Relaxed structures from a DFT study of acetylacetone (enol) adsorbed on diamond(100)-(2×1), with one H on each dimer atom

They can include metastable forms and reference structures, such as a clean host or a free molecule. Learned potentials proposed many of the starting structures, and made any amorphous part.

A slab (C133H40O2), relaxed in r2SCAN+rVV10 with the first 64 atoms held:
175
Lattice="10.0616 0 0 0 10.0616 0 0 0 29" pbc="T T F"
H 0 0.053 5.001
H 2.515 0.054 5
H 5.031 0.055 5
H 7.546 0.054 5
H 0 2.539 5.028
H 2.516 2.54 5.028
H 5.031 2.541 5.029
H 7.546 2.54 5.028
H 0 5.085 5
H 2.516 5.085 5
H 5.031 5.085 5.001
H 7.546 5.085 5
H 0 7.57 5.028
H 2.517 7.57 5.029
H 5.031 7.57 5.028
H 7.545 7.57 5.029
C 0 0.473 6.012
C 2.515 0.473 6.011
C 5.031 0.474 6.012
C 7.546 0.473 6.011
C 0 2.096 6.029
C 2.515 2.097 6.029
C 5.031 2.097 6.03
C 7.546 2.097 6.029
C 0 5.504 6.012
C 2.515 5.504 6.012
C 5.031 5.504 6.012
C 7.546 5.504 6.012
C 0 7.127 6.03
C 2.516 7.127 6.03
C 5.031 7.127 6.029
C 7.546 7.127 6.03
C 1.258 0.11 6.818
C 3.773 0.11 6.818
C 6.288 0.11 6.818
C 8.804 0.11 6.818
C 1.258 2.446 6.843
C 3.773 2.446 6.844
C 6.289 2.446 6.844
C 8.804 2.446 6.843
C 1.258 5.141 6.818
C 3.773 5.141 6.819
C 6.288 5.141 6.819
C 8.804 5.141 6.818
C 1.258 7.477 6.843
C 3.774 7.477 6.843
C 6.288 7.477 6.843
C 8.804 7.477 6.843
C 1.258 3.808 7.638
C 3.773 3.808 7.638
C 6.289 3.808 7.638
C 8.804 3.808 7.638
C 1.258 8.839 7.638
C 3.773 8.839 7.638
C 6.288 8.839 7.638
C 8.804 8.839 7.638
C 1.258 1.258 7.823
C 3.773 1.258 7.823
C 6.288 1.258 7.823
C 8.804 1.258 7.823
C 1.258 6.289 7.823
C 3.773 6.289 7.824
C 6.288 6.289 7.824
C 8.804 6.289 7.823
C 0 3.809 8.563
C 2.515 3.809 8.563
C 5.031 3.808 8.563
C 7.546 3.809 8.563
C 0 8.839 8.563
C 2.515 8.839 8.563
C 5.031 8.839 8.563
C 7.546 8.839 8.563
C 0 1.261 8.675
C 2.515 1.261 8.675
C 5.031 1.261 8.675
C 7.546 1.261 8.675
C 0 6.292 8.674
C 2.515 6.292 8.675
C 5.031 6.292 8.675
C 7.546 6.292 8.675
C 0 2.556 9.456
C 2.515 2.556 9.457
C 5.031 2.555 9.457
C 7.546 2.556 9.457
C 0 7.587 9.456
C 2.515 7.587 9.457
C 5.03 7.587 9.457
C 7.546 7.587 9.457
C 0 0.008 9.569
C 2.515 0.008 9.569
C 5.03 0.008 9.569
C 7.546 0.008 9.569
C 0 5.039 9.568
C 2.515 5.039 9.568
C 5.031 5.039 9.569
C 7.546 5.039 9.568
C 1.258 2.559 10.308
C 3.773 2.558 10.308
C 6.288 2.558 10.309
C 8.804 2.558 10.308
C 1.258 7.589 10.308
C 3.773 7.589 10.309
C 6.288 7.589 10.308
C 8.804 7.589 10.307
C 1.258 0.009 10.495
C 3.773 0.009 10.495
C 6.288 0.009 10.495
C 8.804 0.009 10.494
C 1.258 5.04 10.493
C 3.773 5.04 10.494
C 6.288 5.04 10.494
C 8.804 5.04 10.493
C 1.258 1.371 11.29
C 3.773 1.371 11.289
C 6.288 1.371 11.29
C 8.804 1.371 11.289
C 1.258 3.708 11.312
C 3.773 3.707 11.312
C 6.288 3.707 11.314
C 8.804 3.707 11.312
C 1.258 6.402 11.287
C 3.772 6.402 11.289
C 6.288 6.401 11.289
C 8.804 6.402 11.287
C 1.258 8.736 11.314
C 3.772 8.737 11.314
C 6.288 8.737 11.313
C 8.804 8.738 11.314
C 0 1.722 12.102
C 2.516 1.723 12.103
C 5.03 1.722 12.103
C 7.546 1.722 12.103
C 0 3.346 12.118
C 2.516 3.347 12.119
C 5.03 3.345 12.12
C 7.546 3.345 12.119
C 0 6.75 12.1
C 2.515 6.75 12.103
C 5.03 6.751 12.104
C 7.546 6.751 12.101
C 0 8.373 12.12
C 2.515 8.373 12.122
C 5.03 8.374 12.12
C 7.546 8.375 12.118
H 2.516 1.279 13.104
H 5.03 1.281 13.105
H 7.546 1.281 13.105
H 10.06 1.275 13.103
H 2.524 3.775 13.125
H 5.026 3.767 13.131
H 7.548 3.766 13.131
H 10.058 3.775 13.126
H 0.003 6.3 13.097
H 2.518 6.306 13.102
H 5.026 6.309 13.105
H 7.546 6.306 13.102
H 0.008 8.791 13.133
H 2.512 8.788 13.134
H 5.03 8.793 13.132
H 7.541 8.8 13.128
H 8.671 7.737 14.869
H 1.013 2.546 14.973
H 2.697 2.736 15.526
O 2.547 5.23 15.496
H 1.92 6.616 15.506
C 1.525 4.518 15.641
O 1.119 7.257 15.561
C 1.664 3.025 15.709
C 0.223 5.099 15.749
C 0.077 6.465 15.702
C 8.834 7.168 15.788
H 9.414 4.47 15.861
H 8.01 6.471 15.928
H 8.854 7.885 16.611
H 1.353 2.668 16.694

A slab (C133H40O2), relaxed in r2SCAN+rVV10 with the first 64 atoms held:
175
Lattice="10.0616 0 0 0 10.0616 0 0 0 29" pbc="T T F"
H 0 0.053 5.001
H 2.515 0.054 5
H 5.031 0.055 5
H 7.546 0.054 5
H 0 2.539 5.028
H 2.516 2.54 5.028
H 5.031 2.541 5.029
H 7.546 2.54 5.028
H 0 5.085 5
H 2.516 5.085 5
H 5.031 5.085 5.001
H 7.546 5.085 5
H 0 7.57 5.028
H 2.517 7.57 5.029
H 5.031 7.57 5.028
H 7.545 7.57 5.029
C 0 0.473 6.012
C 2.515 0.473 6.011
C 5.031 0.474 6.012
C 7.546 0.473 6.011
C 0 2.096 6.029
C 2.515 2.097 6.029
C 5.031 2.097 6.03
C 7.546 2.097 6.029
C 0 5.504 6.012
C 2.515 5.504 6.012
C 5.031 5.504 6.012
C 7.546 5.504 6.012
C 0 7.127 6.03
C 2.516 7.127 6.03
C 5.031 7.127 6.029
C 7.546 7.127 6.03
C 1.258 0.11 6.818
C 3.773 0.11 6.818
C 6.288 0.11 6.818
C 8.804 0.11 6.818
C 1.258 2.446 6.843
C 3.773 2.446 6.844
C 6.289 2.446 6.844
C 8.804 2.446 6.843
C 1.258 5.141 6.818
C 3.773 5.141 6.819
C 6.288 5.141 6.819
C 8.804 5.141 6.818
C 1.258 7.477 6.843
C 3.774 7.477 6.843
C 6.288 7.477 6.843
C 8.804 7.477 6.843
C 1.258 3.808 7.638
C 3.773 3.808 7.638
C 6.289 3.808 7.638
C 8.804 3.808 7.638
C 1.258 8.839 7.638
C 3.773 8.839 7.638
C 6.288 8.839 7.638
C 8.804 8.839 7.638
C 1.258 1.258 7.823
C 3.773 1.258 7.823
C 6.288 1.258 7.823
C 8.804 1.258 7.823
C 1.258 6.289 7.823
C 3.773 6.289 7.824
C 6.288 6.289 7.824
C 8.804 6.289 7.823
C 0 3.809 8.563
C 2.516 3.809 8.563
C 5.031 3.808 8.563
C 7.546 3.809 8.563
C 0 8.839 8.563
C 2.516 8.839 8.563
C 5.031 8.839 8.564
C 7.546 8.839 8.563
C 0 1.261 8.675
C 2.515 1.261 8.675
C 5.03 1.261 8.675
C 7.546 1.261 8.675
C 0 6.292 8.675
C 2.515 6.292 8.675
C 5.03 6.292 8.675
C 7.546 6.292 8.675
C 0 2.556 9.457
C 2.516 2.556 9.457
C 5.031 2.555 9.457
C 7.546 2.555 9.456
C 0 7.587 9.456
C 2.516 7.587 9.457
C 5.031 7.587 9.457
C 7.546 7.587 9.457
C 0 0.008 9.569
C 2.515 0.008 9.569
C 5.031 0.008 9.569
C 7.546 0.008 9.569
C 0 5.039 9.568
C 2.516 5.039 9.569
C 5.031 5.039 9.569
C 7.546 5.039 9.568
C 1.258 2.558 10.308
C 3.773 2.558 10.309
C 6.288 2.558 10.308
C 8.804 2.558 10.308
C 1.258 7.589 10.308
C 3.773 7.589 10.309
C 6.288 7.589 10.308
C 8.804 7.589 10.308
C 1.258 0.009 10.495
C 3.773 0.009 10.495
C 6.289 0.009 10.495
C 8.804 0.009 10.495
C 1.258 5.04 10.493
C 3.773 5.04 10.494
C 6.288 5.04 10.493
C 8.804 5.04 10.493
C 1.258 1.371 11.29
C 3.773 1.371 11.29
C 6.288 1.371 11.289
C 8.803 1.371 11.29
C 1.258 3.707 11.313
C 3.774 3.707 11.314
C 6.288 3.707 11.311
C 8.803 3.708 11.312
C 1.258 6.402 11.288
C 3.774 6.401 11.29
C 6.289 6.402 11.289
C 8.803 6.402 11.287
C 1.257 8.738 11.314
C 3.774 8.737 11.314
C 6.289 8.737 11.314
C 8.803 8.736 11.314
C 0 1.722 12.103
C 2.515 1.722 12.103
C 5.031 1.722 12.103
C 7.546 1.723 12.103
C 0 3.346 12.119
C 2.515 3.345 12.12
C 5.032 3.346 12.12
C 7.545 3.347 12.118
C 0 6.75 12.1
C 2.515 6.751 12.102
C 5.032 6.751 12.104
C 7.546 6.75 12.103
C -0.001 8.373 12.12
C 2.516 8.374 12.119
C 5.031 8.374 12.12
C 7.546 8.373 12.122
H 0.001 1.277 13.104
H 2.515 1.281 13.106
H 5.032 1.281 13.106
H 7.545 1.279 13.104
H 0.001 3.773 13.127
H 2.514 3.766 13.131
H 5.036 3.767 13.131
H 7.538 3.776 13.123
H 2.516 6.306 13.103
H 5.036 6.309 13.106
H 7.543 6.306 13.102
H 10.058 6.3 13.097
H 2.519 8.799 13.129
H 5.032 8.793 13.132
H 7.55 8.788 13.134
H 10.053 8.793 13.132
H 1.291 7.711 14.874
H 8.919 2.548 15.032
H 7.204 2.764 15.474
O 7.374 5.261 15.497
H 8.023 6.642 15.505
C 8.386 4.535 15.642
O 8.833 7.269 15.563
C 8.227 3.045 15.716
C 9.696 5.098 15.748
C 9.863 6.461 15.703
C 1.116 7.144 15.792
H 0.496 4.456 15.86
H 1.929 6.436 15.935
H 1.104 7.862 16.616
H 8.468 2.7 16.725

A slab (C133H40O2), relaxed in r2SCAN+rVV10 with the first 64 atoms held:
175
Lattice="10.0616 0 0 0 10.0616 0 0 0 29" pbc="T T F"
H 0 0.053 5.001
H 2.515 0.054 5
H 5.031 0.055 5
H 7.546 0.054 5
H 0 2.539 5.028
H 2.516 2.54 5.028
H 5.031 2.541 5.029
H 7.546 2.54 5.028
H 0 5.085 5
H 2.516 5.085 5
H 5.031 5.085 5.001
H 7.546 5.085 5
H 0 7.57 5.028
H 2.517 7.57 5.029
H 5.031 7.57 5.028
H 7.545 7.57 5.029
C 0 0.473 6.012
C 2.515 0.473 6.011
C 5.031 0.474 6.012
C 7.546 0.473 6.011
C 0 2.096 6.029
C 2.515 2.097 6.029
C 5.031 2.097 6.03
C 7.546 2.097 6.029
C 0 5.504 6.012
C 2.515 5.504 6.012
C 5.031 5.504 6.012
C 7.546 5.504 6.012
C 0 7.127 6.03
C 2.516 7.127 6.03
C 5.031 7.127 6.029
C 7.546 7.127 6.03
C 1.258 0.11 6.818
C 3.773 0.11 6.818
C 6.288 0.11 6.818
C 8.804 0.11 6.818
C 1.258 2.446 6.843
C 3.773 2.446 6.844
C 6.289 2.446 6.844
C 8.804 2.446 6.843
C 1.258 5.141 6.818
C 3.773 5.141 6.819
C 6.288 5.141 6.819
C 8.804 5.141 6.818
C 1.258 7.477 6.843
C 3.774 7.477 6.843
C 6.288 7.477 6.843
C 8.804 7.477 6.843
C 1.258 3.808 7.638
C 3.773 3.808 7.638
C 6.289 3.808 7.638
C 8.804 3.808 7.638
C 1.258 8.839 7.638
C 3.773 8.839 7.638
C 6.288 8.839 7.638
C 8.804 8.839 7.638
C 1.258 1.258 7.823
C 3.773 1.258 7.823
C 6.288 1.258 7.823
C 8.804 1.258 7.823
C 1.258 6.289 7.823
C 3.773 6.289 7.824
C 6.288 6.289 7.824
C 8.804 6.289 7.823
C 0 3.809 8.563
C 2.515 3.809 8.563
C 5.031 3.808 8.563
C 7.546 3.809 8.563
C 0 8.839 8.563
C 2.515 8.839 8.563
C 5.031 8.839 8.563
C 7.546 8.839 8.563
C 0 1.261 8.675
C 2.515 1.261 8.675
C 5.031 1.261 8.675
C 7.546 1.261 8.675
C 0 6.292 8.675
C 2.515 6.292 8.675
C 5.031 6.292 8.675
C 7.546 6.292 8.675
C 0 2.556 9.456
C 2.515 2.555 9.457
C 5.031 2.555 9.457
C 7.546 2.555 9.457
C 0 7.587 9.457
C 2.515 7.587 9.457
C 5.031 7.587 9.457
C 7.547 7.586 9.457
C 0 0.008 9.569
C 2.515 0.008 9.569
C 5.031 0.008 9.569
C 7.546 0.008 9.569
C 0 5.039 9.568
C 2.515 5.039 9.568
C 5.031 5.039 9.569
C 7.546 5.039 9.569
C 1.258 2.558 10.308
C 3.773 2.558 10.308
C 6.288 2.558 10.309
C 8.804 2.558 10.308
C 1.258 7.589 10.308
C 3.773 7.589 10.308
C 6.289 7.589 10.308
C 8.804 7.589 10.309
C 1.258 0.008 10.495
C 3.773 0.009 10.494
C 6.289 0.009 10.494
C 8.804 0.009 10.495
C 1.258 5.04 10.493
C 3.773 5.04 10.493
C 6.289 5.04 10.494
C 8.804 5.04 10.494
C 1.257 1.371 11.289
C 3.773 1.371 11.289
C 6.289 1.371 11.29
C 8.804 1.371 11.289
C 1.257 3.707 11.312
C 3.773 3.707 11.312
C 6.289 3.707 11.314
C 8.804 3.707 11.312
C 1.257 6.401 11.288
C 3.773 6.402 11.288
C 6.289 6.401 11.289
C 8.805 6.401 11.289
C 1.257 8.737 11.314
C 3.772 8.738 11.313
C 6.29 8.737 11.312
C 8.805 8.737 11.314
C 0 1.722 12.102
C 2.515 1.722 12.102
C 5.03 1.722 12.102
C 7.547 1.722 12.103
C -0.001 3.346 12.121
C 2.516 3.345 12.117
C 5.03 3.345 12.119
C 7.547 3.345 12.12
C 0 6.75 12.104
C 2.515 6.75 12.101
C 5.031 6.752 12.102
C 7.547 6.751 12.103
C 0 8.373 12.122
C 2.515 8.373 12.121
C 5.032 8.375 12.117
C 7.546 8.374 12.12
H 2.515 1.278 13.103
H 5.03 1.28 13.105
H 7.548 1.281 13.105
H 10.059 1.274 13.102
H 2.521 3.772 13.125
H 5.028 3.766 13.131
H 7.55 3.765 13.131
H 10.056 3.773 13.128
H 0.001 6.305 13.104
H 2.514 6.302 13.098
H 5.029 6.307 13.104
H 7.549 6.31 13.105
H 0.003 8.79 13.134
H 2.509 8.789 13.134
H 5.037 8.804 13.125
H 7.546 8.794 13.131
H 0.924 2.479 14.96
H 4.139 7.944 14.958
H 2.625 2.468 15.503
O 0.53 4.976 15.453
H 0.984 6.408 15.502
C 1.625 4.383 15.613
O 1.701 7.145 15.59
C 1.634 2.884 15.681
C 2.828 6.484 15.736
C 2.846 5.108 15.754
H 3.784 4.585 15.872
C 4.037 7.335 15.859
H 4.937 6.739 15.992
H 1.302 2.579 16.677
H 3.921 8.021 16.701

A slab (C133H40O2), relaxed in r2SCAN+rVV10 with the first 64 atoms held:
175
Lattice="10.0616 0 0 0 10.0616 0 0 0 29" pbc="T T F"
H 0 0.053 5.001
H 2.515 0.054 5
H 5.031 0.055 5
H 7.546 0.054 5
H 0 2.539 5.028
H 2.516 2.54 5.028
H 5.031 2.541 5.029
H 7.546 2.54 5.028
H 0 5.085 5
H 2.516 5.085 5
H 5.031 5.085 5.001
H 7.546 5.085 5
H 0 7.57 5.028
H 2.517 7.57 5.029
H 5.031 7.57 5.028
H 7.545 7.57 5.029
C 0 0.473 6.012
C 2.515 0.473 6.011
C 5.031 0.474 6.012
C 7.546 0.473 6.011
C 0 2.096 6.029
C 2.515 2.097 6.029
C 5.031 2.097 6.03
C 7.546 2.097 6.029
C 0 5.504 6.012
C 2.515 5.504 6.012
C 5.031 5.504 6.012
C 7.546 5.504 6.012
C 0 7.127 6.03
C 2.516 7.127 6.03
C 5.031 7.127 6.029
C 7.546 7.127 6.03
C 1.258 0.11 6.818
C 3.773 0.11 6.818
C 6.288 0.11 6.818
C 8.804 0.11 6.818
C 1.258 2.446 6.843
C 3.773 2.446 6.844
C 6.289 2.446 6.844
C 8.804 2.446 6.843
C 1.258 5.141 6.818
C 3.773 5.141 6.819
C 6.288 5.141 6.819
C 8.804 5.141 6.818
C 1.258 7.477 6.843
C 3.774 7.477 6.843
C 6.288 7.477 6.843
C 8.804 7.477 6.843
C 1.258 3.808 7.638
C 3.773 3.808 7.638
C 6.289 3.808 7.638
C 8.804 3.808 7.638
C 1.258 8.839 7.638
C 3.773 8.839 7.638
C 6.288 8.839 7.638
C 8.804 8.839 7.638
C 1.258 1.258 7.823
C 3.773 1.258 7.823
C 6.288 1.258 7.823
C 8.804 1.258 7.823
C 1.258 6.289 7.823
C 3.773 6.289 7.824
C 6.288 6.289 7.824
C 8.804 6.289 7.823
C 0 3.809 8.563
C 2.516 3.809 8.564
C 5.031 3.808 8.564
C 7.546 3.809 8.563
C 0 8.839 8.563
C 2.516 8.839 8.563
C 5.031 8.839 8.563
C 7.546 8.839 8.563
C 0 1.261 8.674
C 2.516 1.261 8.675
C 5.031 1.261 8.675
C 7.546 1.261 8.674
C 0 6.292 8.675
C 2.515 6.292 8.675
C 5.03 6.292 8.676
C 7.546 6.292 8.675
C 0 2.556 9.456
C 2.516 2.556 9.457
C 5.031 2.556 9.457
C 7.546 2.556 9.456
C 0.001 7.586 9.456
C 2.515 7.586 9.457
C 5.03 7.587 9.457
C 7.546 7.586 9.456
C 0 0.008 9.568
C 2.516 0.008 9.568
C 5.031 0.008 9.569
C 7.546 0.008 9.568
C 0 5.039 9.569
C 2.515 5.039 9.569
C 5.031 5.039 9.57
C 7.546 5.039 9.569
C 1.258 2.558 10.308
C 3.773 2.558 10.309
C 6.289 2.558 10.309
C 8.804 2.558 10.307
C 1.258 7.589 10.308
C 3.773 7.589 10.309
C 6.288 7.589 10.308
C 8.804 7.589 10.307
C 1.258 0.008 10.493
C 3.773 0.009 10.494
C 6.288 0.009 10.493
C 8.804 0.009 10.492
C 1.258 5.04 10.495
C 3.773 5.04 10.495
C 6.289 5.04 10.495
C 8.804 5.04 10.495
C 1.258 1.37 11.287
C 3.773 1.37 11.289
C 6.289 1.37 11.289
C 8.804 1.37 11.286
C 1.258 3.706 11.314
C 3.773 3.706 11.314
C 6.289 3.707 11.314
C 8.804 3.706 11.313
C 1.258 6.403 11.29
C 3.773 6.402 11.291
C 6.289 6.402 11.29
C 8.805 6.403 11.289
C 1.258 8.738 11.312
C 3.772 8.738 11.314
C 6.289 8.738 11.312
C 8.805 8.738 11.31
C -0.001 1.719 12.098
C 2.515 1.719 12.103
C 5.031 1.72 12.103
C 7.547 1.72 12.102
C 0 3.342 12.119
C 2.515 3.342 12.121
C 5.031 3.343 12.12
C 7.547 3.343 12.12
C 0 6.755 12.104
C 2.515 6.754 12.104
C 5.031 6.753 12.103
C 7.547 6.754 12.102
C 0 8.377 12.118
C 2.514 8.377 12.122
C 5.031 8.376 12.12
C 7.547 8.378 12.116
H 2.514 1.269 13.102
H 5.03 1.278 13.105
H 7.551 1.275 13.103
H 10.059 1.267 13.094
H 0.001 3.764 13.13
H 2.514 3.764 13.132
H 5.031 3.763 13.132
H 7.547 3.764 13.131
H 2.514 6.314 13.107
H 5.03 6.311 13.106
H 7.553 6.309 13.103
H 10.059 6.32 13.109
H 0.003 8.8 13.126
H 2.509 8.797 13.133
H 5.03 8.797 13.131
H 7.552 8.809 13.122
H 6.89 7.503 15.017
H 1.361 2.052 15.151
H 9.702 2.472 15.381
H 0.25 8.308 15.505
O 1.043 9.604 15.468
C 0.119 0.378 15.614
O 9.438 7.772 15.588
C 0.458 1.837 15.72
C 8.502 8.688 15.715
C 8.817 10.027 15.72
H 8.031 0.699 15.827
C 7.124 8.155 15.861
H 6.389 8.955 15.914
H 0.656 2.072 16.77
H 7.063 7.545 16.765
